Relaxed surfaces of Sr3Mg16 (P63/mmc)

Miller indices refer to the conventional cell with roughly a = 10.4 Å, c = 10.8 Å. A slab's termination, or an adsorbate's site, needn't be the most stable one. Unless it was free, the lattice is the bulk crystal's, which may come from another functional.

A (10-11) slab (64 Mg and 12 Sr atoms), relaxed in RPBE with the first 44 atoms held:
76
Lattice="10.5293 0 0 5.2646 14.4219 0 0 0 29.164" pbc="T T F"
Mg 10.529 0.398 10.726
Mg 3.704 4.001 10.906
Mg 6.825 4.001 10.906
Mg 10.529 10.821 11.385
Mg 7.994 13.107 11.362
Mg 13.065 13.107 11.362
Mg 5.265 1.217 11.539
Mg 5.265 6.648 11.904
Mg 10.529 7.608 12.543
Sr 7.43 9.689 12.772
Sr 13.629 9.689 12.772
Mg 2.632 5.774 13.152
Mg 7.897 5.774 13.152
Mg 5.265 12.985 13.152
Mg 10.529 12.985 13.152
Sr 2.165 1.858 13.531
Sr 8.364 1.858 13.531
Mg 5.265 3.939 13.76
Mg 10.529 4.899 14.399
Mg 10.529 10.33 14.765
Mg 5.265 0.727 14.918
Mg 7.994 12.862 14.941
Mg 13.065 12.862 14.941
Mg 8.969 7.547 15.397
Mg 12.09 7.547 15.397
Mg 5.265 11.149 15.577
Sr 5.265 7.318 15.677
Mg 5.265 14.366 15.876
Mg 2.729 4.62 16.205
Mg 7.8 4.62 16.205
Mg 5.265 2.891 16.684
Mg 10.529 2.891 16.684
Mg 7.897 10.102 16.684
Mg 13.162 10.102 16.684
Mg 2.729 1.162 17.163
Mg 7.8 1.162 17.163
Mg 10.529 5.837 17.491
Sr 10.529 12.886 17.691
Mg 10.529 9.055 17.791
Mg 6.825 12.657 17.971
Mg 14.233 12.657 17.971
Mg 2.729 7.342 18.427
Mg 7.8 7.342 18.427
Mg 5.265 5.055 18.45
Mg 10.529 6.05 7.879
Mg 10.529 1.973 8.041
Mg 2.497 4.183 8.094
Mg 8.032 4.183 8.094
Mg 6.839 13.291 8.329
Mg 14.219 13.291 8.329
Mg 5.265 2.645 8.441
Mg 5.265 5.737 8.71
Sr 10.529 13.182 8.692
Mg 7.997 10.456 9.296
Mg 13.062 10.456 9.296
Mg 10.529 8.646 9.412
Mg 2.708 1.412 9.612
Mg 7.822 1.412 9.612
Mg 5.265 8.713 9.617
Mg 2.554 6.985 9.98
Mg 7.975 6.985 9.98
Mg 5.265 11.61 10.397
Sr 10.529 4.286 10.775
Mg 5.265 9.867 18.509
Mg 10.529 0.905 19.023
Mg 5.265 1.701 19.53
Sr 2.218 3.874 19.769
Sr 8.311 3.874 19.769
Mg 7.937 14.397 20.231
Mg 13.121 14.397 20.231
Mg 10.529 7.178 20.273
Mg 5.265 7.43 20.315
Sr 8.252 10.315 20.532
Sr 12.806 10.315 20.532
Mg 5.265 12.609 20.627
Mg 10.529 13.222 21.263

A (10-11) slab (64 Mg and 12 Sr atoms), relaxed in RPBE with the first 60 atoms held:
76
Lattice="10.5293 0 0 5.2646 14.4219 0 0 0 29.164" pbc="T T F"
Mg 10.529 6.05 6.629
Mg 10.529 1.973 6.791
Mg 2.497 4.183 6.844
Mg 8.032 4.183 6.844
Mg 6.839 13.291 7.079
Mg 14.219 13.291 7.079
Mg 5.265 2.645 7.191
Sr 10.529 13.182 7.442
Mg 5.265 5.737 7.46
Mg 7.997 10.456 8.046
Mg 13.062 10.456 8.046
Mg 10.529 8.646 8.162
Mg 2.708 1.412 8.362
Mg 7.822 1.412 8.362
Mg 5.265 8.713 8.367
Mg 2.554 6.985 8.73
Mg 7.975 6.985 8.73
Mg 5.265 11.61 9.147
Mg 10.529 0.398 9.476
Sr 10.529 4.286 9.525
Mg 3.704 4.001 9.656
Mg 6.825 4.001 9.656
Mg 10.529 10.821 10.135
Mg 7.994 13.107 10.112
Mg 13.065 13.107 10.112
Mg 5.265 1.217 10.289
Mg 5.265 6.648 10.654
Mg 10.529 7.608 11.293
Sr 7.43 9.689 11.522
Sr 13.629 9.689 11.522
Mg 2.632 5.774 11.902
Mg 7.897 5.774 11.902
Mg 5.265 12.985 11.902
Mg 10.529 12.985 11.902
Sr 2.165 1.858 12.281
Sr 8.364 1.858 12.281
Mg 5.265 3.939 12.51
Mg 10.529 4.899 13.149
Mg 10.529 10.33 13.515
Mg 5.265 0.727 13.668
Mg 7.994 12.862 13.691
Mg 13.065 12.862 13.691
Mg 8.969 7.547 14.147
Mg 12.09 7.547 14.147
Mg 5.265 11.149 14.327
Sr 5.265 7.318 14.427
Mg 5.265 14.366 14.626
Mg 2.729 4.62 14.955
Mg 7.8 4.62 14.955
Mg 5.265 2.891 15.434
Mg 10.529 2.891 15.434
Mg 7.897 10.102 15.434
Mg 13.162 10.102 15.434
Mg 2.729 1.162 15.913
Mg 7.8 1.162 15.913
Mg 10.529 5.837 16.241
Sr 10.529 12.886 16.441
Mg 10.529 9.055 16.541
Mg 6.825 12.657 16.721
Mg 14.233 12.657 16.721
Mg 2.772 7.299 17.167
Mg 7.757 7.299 17.167
Mg 5.265 9.864 17.241
Mg 5.265 5.183 17.308
Mg 10.529 0.899 17.771
Mg 5.265 1.701 18.284
Sr 2.214 3.855 18.516
Sr 8.315 3.855 18.516
Mg 10.529 7.172 19.013
Mg 7.939 14.391 18.982
Mg 13.12 14.391 18.982
Mg 5.265 7.541 19.167
Sr 8.253 10.304 19.278
Sr 12.805 10.304 19.278
Mg 5.265 12.602 19.376
Mg 10.529 13.215 20.017

A (10-11) slab (64 Mg and 12 Sr atoms), relaxed in RPBE with the first 54 atoms held:
76
Lattice="10.5293 0 0 5.2646 14.4219 0 0 0 29.164" pbc="T T F"
Mg 10.529 13.222 6.651
Mg 5.265 12.609 7.287
Sr 8.252 10.315 7.382
Sr 12.806 10.315 7.382
Mg 10.529 7.178 7.641
Mg 5.265 7.43 7.599
Mg 7.937 14.397 7.683
Mg 13.121 14.397 7.683
Sr 2.218 3.874 8.145
Sr 8.311 3.874 8.145
Mg 5.265 1.701 8.384
Mg 10.529 0.905 8.891
Mg 5.265 9.867 9.405
Mg 5.265 5.055 9.464
Mg 2.729 7.342 9.487
Mg 7.8 7.342 9.487
Mg 6.825 12.657 9.943
Mg 14.233 12.657 9.943
Mg 10.529 9.055 10.123
Sr 10.529 12.886 10.223
Mg 10.529 5.837 10.423
Mg 2.729 1.162 10.751
Mg 7.8 1.162 10.751
Mg 5.265 2.891 11.23
Mg 10.529 2.891 11.23
Mg 7.897 10.102 11.23
Mg 13.162 10.102 11.23
Mg 2.729 4.62 11.709
Mg 7.8 4.62 11.709
Mg 5.265 14.366 12.038
Sr 5.265 7.318 12.237
Mg 5.265 11.149 12.337
Mg 8.969 7.547 12.517
Mg 12.09 7.547 12.517
Mg 5.265 0.727 12.996
Mg 7.994 12.862 12.973
Mg 13.065 12.862 12.973
Mg 10.529 10.33 13.149
Mg 10.529 4.899 13.515
Mg 5.265 3.939 14.154
Sr 2.165 1.858 14.383
Sr 8.364 1.858 14.383
Mg 2.632 5.774 14.762
Mg 7.897 5.774 14.762
Mg 5.265 12.985 14.762
Mg 10.529 12.985 14.762
Sr 7.43 9.689 15.142
Sr 13.629 9.689 15.142
Mg 10.529 7.608 15.371
Mg 5.265 6.648 16.01
Mg 5.265 1.217 16.375
Mg 10.529 10.821 16.529
Mg 7.994 13.107 16.552
Mg 13.065 13.107 16.552
Mg 3.726 4.028 16.959
Mg 6.803 4.028 16.959
Sr 10.529 4.29 17.122
Mg 10.529 0.407 17.156
Mg 5.265 11.619 17.518
Mg 7.978 6.994 17.925
Mg 13.081 6.994 17.925
Mg 2.704 1.433 18.272
Mg 7.825 1.433 18.272
Mg 5.265 8.721 18.289
Mg 10.529 8.655 18.516
Mg 7.995 10.466 18.615
Mg 13.063 10.466 18.615
Mg 5.265 5.746 19.19
Sr 10.529 13.198 19.217
Mg 5.265 2.657 19.443
Mg 6.839 13.316 19.575
Mg 14.22 13.316 19.575
Mg 10.529 1.995 19.85
Mg 2.506 4.192 19.787
Mg 8.024 4.192 19.787
Mg 10.529 6.036 20.008

A (10-11) slab with H added as an adsorbate (1 H, 64 Mg and 12 Sr atoms), relaxed in RPBE with the first 60 atoms held:
77
Lattice="10.5293 0 0 5.2646 14.4219 0 0 0 29.164" pbc="T T F"
Mg 10.529 6.05 6.629
Mg 10.529 1.973 6.791
Mg 2.497 4.183 6.844
Mg 8.032 4.183 6.844
Mg 6.839 13.291 7.079
Mg 14.219 13.291 7.079
Mg 5.265 2.645 7.191
Sr 10.529 13.182 7.442
Mg 5.265 5.737 7.46
Mg 7.997 10.456 8.046
Mg 13.062 10.456 8.046
Mg 10.529 8.646 8.162
Mg 2.708 1.412 8.362
Mg 7.822 1.412 8.362
Mg 5.265 8.713 8.367
Mg 2.554 6.985 8.73
Mg 7.975 6.985 8.73
Mg 5.265 11.61 9.147
Mg 10.529 0.398 9.476
Sr 10.529 4.286 9.525
Mg 3.704 4.001 9.656
Mg 6.825 4.001 9.656
Mg 10.529 10.821 10.135
Mg 7.994 13.107 10.112
Mg 13.065 13.107 10.112
Mg 5.265 1.217 10.289
Mg 5.265 6.648 10.654
Mg 10.529 7.608 11.293
Sr 7.43 9.689 11.522
Sr 13.629 9.689 11.522
Mg 2.632 5.774 11.902
Mg 7.897 5.774 11.902
Mg 5.265 12.985 11.902
Mg 10.529 12.985 11.902
Sr 2.165 1.858 12.281
Sr 8.364 1.858 12.281
Mg 5.265 3.939 12.51
Mg 10.529 4.899 13.149
Mg 10.529 10.33 13.515
Mg 5.265 0.727 13.668
Mg 7.994 12.862 13.691
Mg 13.065 12.862 13.691
Mg 8.969 7.547 14.147
Mg 12.09 7.547 14.147
Mg 5.265 11.149 14.327
Sr 5.265 7.318 14.427
Mg 5.265 14.366 14.626
Mg 2.729 4.62 14.955
Mg 7.8 4.62 14.955
Mg 5.265 2.891 15.434
Mg 10.529 2.891 15.434
Mg 7.897 10.102 15.434
Mg 13.162 10.102 15.434
Mg 2.729 1.162 15.913
Mg 7.8 1.162 15.913
Mg 10.529 5.837 16.241
Sr 10.529 12.886 16.441
Mg 10.529 9.055 16.541
Mg 6.825 12.657 16.721
Mg 14.233 12.657 16.721
Mg 2.768 7.287 17.163
Mg 7.762 7.287 17.163
Mg 5.265 9.857 17.239
Mg 5.265 5.144 17.355
Mg 10.529 0.886 17.763
Mg 5.265 1.745 18.302
Sr 2.077 3.93 18.608
Sr 8.453 3.93 18.608
Mg 10.529 7.02 19.045
Mg 7.934 14.415 18.992
Mg 13.124 14.415 18.992
Mg 5.265 7.541 19.171
Sr 8.268 10.283 19.263
Sr 12.791 10.283 19.263
Mg 5.265 12.605 19.383
H 10.529 5.074 19.619
Mg 10.529 13.227 20.007

A (10-11) slab with H added as an adsorbate (1 H, 64 Mg and 12 Sr atoms), relaxed in RPBE with the first 60 atoms held:
77
Lattice="10.5293 0 0 5.2646 14.4219 0 0 0 29.164" pbc="T T F"
Mg 10.529 6.05 6.629
Mg 10.529 1.973 6.791
Mg 2.497 4.183 6.844
Mg 8.032 4.183 6.844
Mg 6.839 13.291 7.079
Mg 14.219 13.291 7.079
Mg 5.265 2.645 7.191
Sr 10.529 13.182 7.442
Mg 5.265 5.737 7.46
Mg 7.997 10.456 8.046
Mg 13.062 10.456 8.046
Mg 10.529 8.646 8.162
Mg 2.708 1.412 8.362
Mg 7.822 1.412 8.362
Mg 5.265 8.713 8.367
Mg 2.554 6.985 8.73
Mg 7.975 6.985 8.73
Mg 5.265 11.61 9.147
Mg 10.529 0.398 9.476
Sr 10.529 4.286 9.525
Mg 3.704 4.001 9.656
Mg 6.825 4.001 9.656
Mg 10.529 10.821 10.135
Mg 7.994 13.107 10.112
Mg 13.065 13.107 10.112
Mg 5.265 1.217 10.289
Mg 5.265 6.648 10.654
Mg 10.529 7.608 11.293
Sr 7.43 9.689 11.522
Sr 13.629 9.689 11.522
Mg 2.632 5.774 11.902
Mg 7.897 5.774 11.902
Mg 5.265 12.985 11.902
Mg 10.529 12.985 11.902
Sr 2.165 1.858 12.281
Sr 8.364 1.858 12.281
Mg 5.265 3.939 12.51
Mg 10.529 4.899 13.149
Mg 10.529 10.33 13.515
Mg 5.265 0.727 13.668
Mg 7.994 12.862 13.691
Mg 13.065 12.862 13.691
Mg 8.969 7.547 14.147
Mg 12.09 7.547 14.147
Mg 5.265 11.149 14.327
Sr 5.265 7.318 14.427
Mg 5.265 14.366 14.626
Mg 2.729 4.62 14.955
Mg 7.8 4.62 14.955
Mg 5.265 2.891 15.434
Mg 10.529 2.891 15.434
Mg 7.897 10.102 15.434
Mg 13.162 10.102 15.434
Mg 2.729 1.162 15.913
Mg 7.8 1.162 15.913
Mg 10.529 5.837 16.241
Sr 10.529 12.886 16.441
Mg 10.529 9.055 16.541
Mg 6.825 12.657 16.721
Mg 14.233 12.657 16.721
Mg 2.778 7.307 17.171
Mg 7.752 7.307 17.171
Mg 5.265 5.181 17.307
Mg 5.265 9.866 17.272
Mg 10.529 0.89 17.783
Mg 5.265 1.69 18.273
Sr 2.211 3.865 18.521
Sr 8.318 3.865 18.521
Mg 10.529 7.195 19.024
Mg 7.924 14.392 19
Mg 13.135 14.392 19
Mg 5.265 7.535 19.182
Sr 8.393 10.229 19.307
Sr 12.665 10.229 19.307
Mg 5.265 12.557 19.383
H 10.529 8.911 20.011
Mg 10.529 13.267 20.004

A (10-11) slab with H added as an adsorbate (1 H, 64 Mg and 12 Sr atoms), relaxed in RPBE with the first 54 atoms held:
77
Lattice="10.5293 0 0 5.2646 14.4219 0 0 0 29.164" pbc="T T F"
Mg 10.529 13.222 6.651
Mg 5.265 12.609 7.287
Sr 8.252 10.315 7.382
Sr 12.806 10.315 7.382
Mg 10.529 7.178 7.641
Mg 5.265 7.43 7.599
Mg 7.937 14.397 7.683
Mg 13.121 14.397 7.683
Sr 2.218 3.874 8.145
Sr 8.311 3.874 8.145
Mg 5.265 1.701 8.384
Mg 10.529 0.905 8.891
Mg 5.265 9.867 9.405
Mg 5.265 5.055 9.464
Mg 2.729 7.342 9.487
Mg 7.8 7.342 9.487
Mg 6.825 12.657 9.943
Mg 14.233 12.657 9.943
Mg 10.529 9.055 10.123
Sr 10.529 12.886 10.223
Mg 10.529 5.837 10.423
Mg 2.729 1.162 10.751
Mg 7.8 1.162 10.751
Mg 5.265 2.891 11.23
Mg 10.529 2.891 11.23
Mg 7.897 10.102 11.23
Mg 13.162 10.102 11.23
Mg 2.729 4.62 11.709
Mg 7.8 4.62 11.709
Mg 5.265 14.366 12.038
Sr 5.265 7.318 12.237
Mg 5.265 11.149 12.337
Mg 8.969 7.547 12.517
Mg 12.09 7.547 12.517
Mg 5.265 0.727 12.996
Mg 7.994 12.862 12.973
Mg 13.065 12.862 12.973
Mg 10.529 10.33 13.149
Mg 10.529 4.899 13.515
Mg 5.265 3.939 14.154
Sr 2.165 1.858 14.383
Sr 8.364 1.858 14.383
Mg 2.632 5.774 14.762
Mg 7.897 5.774 14.762
Mg 5.265 12.985 14.762
Mg 10.529 12.985 14.762
Sr 7.43 9.689 15.142
Sr 13.629 9.689 15.142
Mg 10.529 7.608 15.371
Mg 5.265 6.648 16.01
Mg 5.265 1.217 16.375
Mg 10.529 10.821 16.529
Mg 7.994 13.107 16.552
Mg 13.065 13.107 16.552
Mg 3.728 4.012 16.958
Mg 6.811 4.006 16.965
Sr 10.535 4.27 17.127
Mg 10.529 0.391 17.163
Mg 5.258 11.606 17.496
Mg 2.56 6.977 17.935
Mg 7.98 6.971 17.939
Mg 2.704 1.419 18.27
Mg 7.818 1.401 18.305
Mg 5.277 8.722 18.308
Mg 10.54 8.638 18.488
Mg 8.024 10.486 18.644
Mg 13.059 10.451 18.624
Mg 5.266 5.726 19.193
Sr 10.454 13.131 19.25
Mg 5.255 2.629 19.463
Mg 6.825 13.301 19.569
Mg 14.212 13.272 19.594
Mg 2.505 4.174 19.785
Mg 8.023 4.17 19.793
Mg 10.539 1.968 19.871
Mg 10.531 6.036 20.01
H 8.279 12 20.006

A (11-20) slab (64 Mg and 12 Sr atoms), relaxed in RPBE with the first 36 atoms held:
76
Lattice="11.1733 0 0 0 18.2372 0 0 0 24.3686" pbc="T T F"
Mg 0 0 11.404
Mg 5.587 0 11.404
Mg 8.38 1.237 11.404
Mg 5.698 3.04 11.404
Mg 11.062 3.04 11.404
Sr 2.793 5.54 11.404
Mg 6.623 6.191 11.404
Mg 10.137 6.191 11.404
Mg 0 9.119 11.404
Mg 2.793 9.119 11.404
Mg 5.587 9.119 11.404
Mg 8.38 9.119 11.404
Mg 1.037 12.046 11.404
Mg 4.55 12.046 11.404
Sr 8.38 12.698 11.404
Mg 0.111 15.198 11.404
Mg 5.475 15.198 11.404
Mg 2.793 17 11.404
Mg 8.38 3.941 12.965
Mg 2.793 14.297 12.965
Sr 2.793 1.789 13.569
Sr 8.38 16.448 13.569
Mg 1.037 7.655 13.94
Mg 4.55 7.655 13.94
Mg 6.623 10.583 13.94
Mg 10.137 10.583 13.94
Mg 0 4.559 14.036
Mg 5.587 4.559 14.036
Mg 0 13.678 14.036
Mg 5.587 13.678 14.036
Mg 6.623 1.464 14.133
Mg 10.137 1.464 14.133
Mg 1.037 16.773 14.133
Mg 4.55 16.773 14.133
Sr 8.38 7.329 14.503
Sr 2.793 10.908 14.503
Mg 2.793 5.475 7.773
Mg 8.38 12.762 7.773
Sr 8.38 7.33 8.34
Sr 2.793 10.907 8.34
Mg 6.615 1.44 8.746
Mg 10.145 1.44 8.746
Mg 0.053 4.616 8.75
Mg 5.534 4.616 8.75
Mg 5.64 13.622 8.75
Mg 11.12 13.622 8.75
Mg 1.029 16.797 8.746
Mg 4.558 16.797 8.746
Mg 0.968 7.738 8.88
Mg 4.619 7.738 8.88
Mg 6.554 10.499 8.88
Mg 10.206 10.499 8.88
Sr 2.793 1.836 9.159
Sr 8.38 16.401 9.159
Mg 8.38 3.947 9.755
Mg 2.793 14.291 9.755
Mg 2.793 5.167 15.19
Mg 8.38 13.071 15.19
Mg 1.034 2.902 16.514
Mg 4.553 2.902 16.514
Mg 6.62 15.335 16.514
Mg 10.14 15.335 16.514
Mg 2.793 0.19 16.628
Sr 8.38 3.489 16.645
Mg 0 9.119 16.57
Mg 5.587 9.119 16.57
Sr 2.793 14.748 16.645
Mg 8.38 18.048 16.628
Mg 2.793 7.862 16.726
Mg 8.38 10.375 16.726
Mg 0 0 16.817
Mg 5.587 0 16.817
Mg 0.167 6.023 16.752
Mg 5.42 6.023 16.752
Mg 5.754 12.214 16.752
Mg 11.006 12.214 16.752

A (11-20) slab (64 Mg and 12 Sr atoms), relaxed in RPBE with the first 40 atoms held:
76
Lattice="11.1733 0 0 0 18.2372 0 0 0 24.3686" pbc="T T F"
Mg 2.793 5.475 6.523
Mg 8.38 12.762 6.523
Sr 8.38 7.33 7.09
Sr 2.793 10.907 7.09
Mg 6.615 1.44 7.496
Mg 10.145 1.44 7.496
Mg 0.053 4.616 7.5
Mg 5.534 4.616 7.5
Mg 5.64 13.622 7.5
Mg 11.12 13.622 7.5
Mg 1.029 16.797 7.496
Mg 4.558 16.797 7.496
Mg 0.968 7.738 7.63
Mg 4.619 7.738 7.63
Mg 6.554 10.499 7.63
Mg 10.206 10.499 7.63
Sr 2.793 1.836 7.909
Sr 8.38 16.401 7.909
Mg 8.38 3.947 8.505
Mg 2.793 14.291 8.505
Mg 0 0 10.154
Mg 5.587 0 10.154
Mg 8.38 1.237 10.154
Mg 5.698 3.04 10.154
Mg 11.062 3.04 10.154
Sr 2.793 5.54 10.154
Mg 6.623 6.191 10.154
Mg 10.137 6.191 10.154
Mg 0 9.119 10.154
Mg 2.793 9.119 10.154
Mg 5.587 9.119 10.154
Mg 8.38 9.119 10.154
Mg 1.037 12.046 10.154
Mg 4.55 12.046 10.154
Sr 8.38 12.698 10.154
Mg 0.111 15.198 10.154
Mg 5.475 15.198 10.154
Mg 2.793 17 10.154
Mg 8.38 3.941 11.715
Mg 2.793 14.297 11.715
Sr 2.793 1.857 12.108
Sr 8.38 16.38 12.108
Mg 1.056 7.669 12.701
Mg 4.531 7.669 12.701
Mg 6.643 10.568 12.701
Mg 10.117 10.568 12.701
Mg 5.617 4.605 12.801
Mg 11.143 4.605 12.801
Mg 0.03 13.633 12.801
Mg 5.556 13.633 12.801
Mg 6.578 1.394 12.916
Mg 10.182 1.394 12.916
Mg 0.991 16.843 12.916
Mg 4.595 16.843 12.916
Sr 8.38 7.301 13.378
Sr 2.793 10.936 13.378
Mg 2.793 5.168 13.922
Mg 8.38 13.069 13.922
Mg 2.793 0.201 15.162
Mg 1.051 2.866 15.183
Mg 4.535 2.866 15.183
Mg 6.638 15.371 15.183
Mg 10.122 15.371 15.183
Mg 8.38 18.036 15.162
Sr 8.38 3.448 15.391
Mg 0 9.119 15.354
Mg 5.587 9.119 15.354
Sr 2.793 14.789 15.391
Mg 0.187 6.009 15.525
Mg 5.4 6.009 15.525
Mg 2.793 7.849 15.503
Mg 8.38 10.389 15.503
Mg 5.773 12.228 15.525
Mg 10.987 12.228 15.525
Mg 0 0 15.761
Mg 5.587 0 15.761

A (11-20) slab with H added as an adsorbate (1 H, 64 Mg and 12 Sr atoms), relaxed in RPBE with the first 56 atoms held:
77
Lattice="11.1733 0 0 0 18.2372 0 0 0 24.3686" pbc="T T F"
Mg 0 0 6.302
Mg 5.587 0 6.302
Mg 0.167 6.023 6.367
Mg 5.42 6.023 6.367
Mg 2.793 7.862 6.392
Mg 8.38 10.375 6.392
Mg 5.754 12.214 6.367
Mg 11.006 12.214 6.367
Mg 2.793 0.19 6.49
Sr 8.38 3.489 6.473
Mg 0 9.119 6.549
Mg 5.587 9.119 6.549
Sr 2.793 14.748 6.473
Mg 8.38 18.048 6.49
Mg 1.034 2.902 6.604
Mg 4.553 2.902 6.604
Mg 6.62 15.335 6.604
Mg 10.14 15.335 6.604
Mg 2.793 5.167 7.928
Mg 8.38 13.071 7.928
Sr 8.38 7.329 8.615
Sr 2.793 10.908 8.615
Mg 6.623 1.464 8.986
Mg 10.137 1.464 8.986
Mg 1.037 16.773 8.986
Mg 4.55 16.773 8.986
Mg 0 4.559 9.082
Mg 5.587 4.559 9.082
Mg 0 13.678 9.082
Mg 5.587 13.678 9.082
Mg 1.037 7.655 9.179
Mg 4.55 7.655 9.179
Mg 6.623 10.583 9.179
Mg 10.137 10.583 9.179
Sr 2.793 1.789 9.55
Sr 8.38 16.448 9.55
Mg 8.38 3.941 10.154
Mg 2.793 14.297 10.154
Mg 0 0 11.715
Mg 5.587 0 11.715
Mg 8.38 1.237 11.715
Mg 5.698 3.04 11.715
Mg 11.062 3.04 11.715
Sr 2.793 5.54 11.715
Mg 6.623 6.191 11.715
Mg 10.137 6.191 11.715
Mg 0 9.119 11.715
Mg 2.793 9.119 11.715
Mg 5.587 9.119 11.715
Mg 8.38 9.119 11.715
Mg 1.037 12.046 11.715
Mg 4.55 12.046 11.715
Sr 8.38 12.698 11.715
Mg 0.111 15.198 11.715
Mg 5.475 15.198 11.715
Mg 2.793 17 11.715
Mg 8.38 3.967 13.325
Mg 2.793 14.292 13.359
Sr 2.793 1.836 13.962
Sr 8.38 16.464 14.023
Mg 6.556 10.507 14.246
Mg 10.203 10.507 14.246
Mg 0.964 7.731 14.252
Mg 4.623 7.731 14.252
Mg 6.642 1.387 14.393
Mg 10.118 1.387 14.393
Mg 0.04 4.59 14.394
Mg 5.546 4.59 14.394
Mg 5.637 13.632 14.379
Mg 11.123 13.632 14.379
Mg 1.048 16.799 14.368
Mg 4.539 16.799 14.368
Sr 8.38 7.33 14.79
Sr 2.793 10.91 14.79
H 8.38 0.539 15.08
Mg 2.793 5.451 15.354
Mg 8.38 12.787 15.362

A (11-20) slab with H added as an adsorbate (1 H, 64 Mg and 12 Sr atoms), relaxed in RPBE with the first 40 atoms held:
77
Lattice="11.1733 0 0 0 18.2372 0 0 0 24.3686" pbc="T T F"
Mg 2.793 5.475 6.523
Mg 8.38 12.762 6.523
Sr 8.38 7.33 7.09
Sr 2.793 10.907 7.09
Mg 6.615 1.44 7.496
Mg 10.145 1.44 7.496
Mg 0.053 4.616 7.5
Mg 5.534 4.616 7.5
Mg 5.64 13.622 7.5
Mg 11.12 13.622 7.5
Mg 1.029 16.797 7.496
Mg 4.558 16.797 7.496
Mg 0.968 7.738 7.63
Mg 4.619 7.738 7.63
Mg 6.554 10.499 7.63
Mg 10.206 10.499 7.63
Sr 2.793 1.836 7.909
Sr 8.38 16.401 7.909
Mg 8.38 3.947 8.505
Mg 2.793 14.291 8.505
Mg 0 0 10.154
Mg 5.587 0 10.154
Mg 8.38 1.237 10.154
Mg 5.698 3.04 10.154
Mg 11.062 3.04 10.154
Sr 2.793 5.54 10.154
Mg 6.623 6.191 10.154
Mg 10.137 6.191 10.154
Mg 0 9.119 10.154
Mg 2.793 9.119 10.154
Mg 5.587 9.119 10.154
Mg 8.38 9.119 10.154
Mg 1.037 12.046 10.154
Mg 4.55 12.046 10.154
Sr 8.38 12.698 10.154
Mg 0.111 15.198 10.154
Mg 5.475 15.198 10.154
Mg 2.793 17 10.154
Mg 8.38 3.941 11.715
Mg 2.793 14.297 11.715
Sr 8.38 16.376 12.116
Sr 2.763 1.884 12.155
Mg 11.165 4.616 12.735
Mg 1.048 7.656 12.695
Mg 4.522 7.663 12.711
Mg 6.621 10.563 12.709
Mg 10.113 10.551 12.713
Mg 5.606 4.593 12.8
Mg 0.028 13.626 12.806
Mg 5.547 13.631 12.8
Mg 6.58 1.406 12.94
Mg 10.184 1.396 12.931
Mg 0.987 16.838 12.917
Mg 4.588 16.86 12.929
Sr 8.374 7.291 13.354
Sr 2.775 10.924 13.386
Mg 2.786 5.145 13.927
Mg 8.37 13.061 13.924
Mg 2.784 0.226 15.208
Mg 4.565 2.873 15.21
Mg 6.629 15.367 15.184
Mg 10.098 15.351 15.181
Mg 8.369 18.059 15.166
Mg 0.961 2.878 15.255
Sr 8.519 3.481 15.438
Mg 5.564 9.111 15.367
Mg 11.139 9.06 15.363
Sr 2.779 14.797 15.389
Mg 0.158 5.938 15.518
Mg 5.411 6.003 15.524
Mg 2.767 7.81 15.51
Mg 8.361 10.377 15.501
Mg 5.76 12.222 15.522
Mg 10.977 12.199 15.521
Mg 11.168 18.185 15.725
Mg 5.574 18.221 15.769
H 10.884 4.103 16.294

A (11-20) slab with H added as an adsorbate (1 H, 64 Mg and 12 Sr atoms), relaxed in RPBE with the first 40 atoms held:
77
Lattice="11.1733 0 0 0 18.2372 0 0 0 24.3686" pbc="T T F"
Mg 2.793 5.475 6.523
Mg 8.38 12.762 6.523
Sr 8.38 7.33 7.09
Sr 2.793 10.907 7.09
Mg 6.615 1.44 7.496
Mg 10.145 1.44 7.496
Mg 0.053 4.616 7.5
Mg 5.534 4.616 7.5
Mg 5.64 13.622 7.5
Mg 11.12 13.622 7.5
Mg 1.029 16.797 7.496
Mg 4.558 16.797 7.496
Mg 0.968 7.738 7.63
Mg 4.619 7.738 7.63
Mg 6.554 10.499 7.63
Mg 10.206 10.499 7.63
Sr 2.793 1.836 7.909
Sr 8.38 16.401 7.909
Mg 8.38 3.947 8.505
Mg 2.793 14.291 8.505
Mg 0 0 10.154
Mg 5.587 0 10.154
Mg 8.38 1.237 10.154
Mg 5.698 3.04 10.154
Mg 11.062 3.04 10.154
Sr 2.793 5.54 10.154
Mg 6.623 6.191 10.154
Mg 10.137 6.191 10.154
Mg 0 9.119 10.154
Mg 2.793 9.119 10.154
Mg 5.587 9.119 10.154
Mg 8.38 9.119 10.154
Mg 1.037 12.046 10.154
Mg 4.55 12.046 10.154
Sr 8.38 12.698 10.154
Mg 0.111 15.198 10.154
Mg 5.475 15.198 10.154
Mg 2.793 17 10.154
Mg 8.38 3.941 11.715
Mg 2.793 14.297 11.715
Sr 2.799 1.855 12.113
Sr 8.358 16.381 12.088
Mg 1.07 7.682 12.712
Mg 4.539 7.69 12.723
Mg 6.65 10.558 12.736
Mg 10.15 10.557 12.71
Mg 11.131 13.669 12.715
Mg 5.618 4.6 12.801
Mg 11.151 4.595 12.796
Mg 5.548 13.625 12.809
Mg 6.579 1.387 12.918
Mg 10.193 1.38 12.925
Mg 0.985 16.833 12.928
Mg 4.603 16.828 12.933
Sr 8.37 7.276 13.38
Sr 2.774 11.02 13.535
Mg 2.795 5.165 13.927
Mg 8.412 13.078 13.936
Mg 2.801 0.164 15.163
Mg 1.054 2.849 15.184
Mg 4.527 2.865 15.185
Mg 6.63 15.37 15.183
Mg 10.114 15.365 15.176
Mg 8.394 18.031 15.151
Sr 8.374 3.431 15.395
Mg 11.12 9.019 15.354
Mg 5.597 9.123 15.394
Sr 2.761 14.684 15.38
Mg 0.185 5.958 15.529
Mg 5.395 6.006 15.52
Mg 2.785 7.841 15.508
Mg 8.428 10.392 15.523
Mg 5.848 12.228 15.541
Mg 11.086 12.222 15.454
H 1.854 12.4 15.505
Mg 5.606 0.021 15.74
Mg 0.006 18.223 15.769
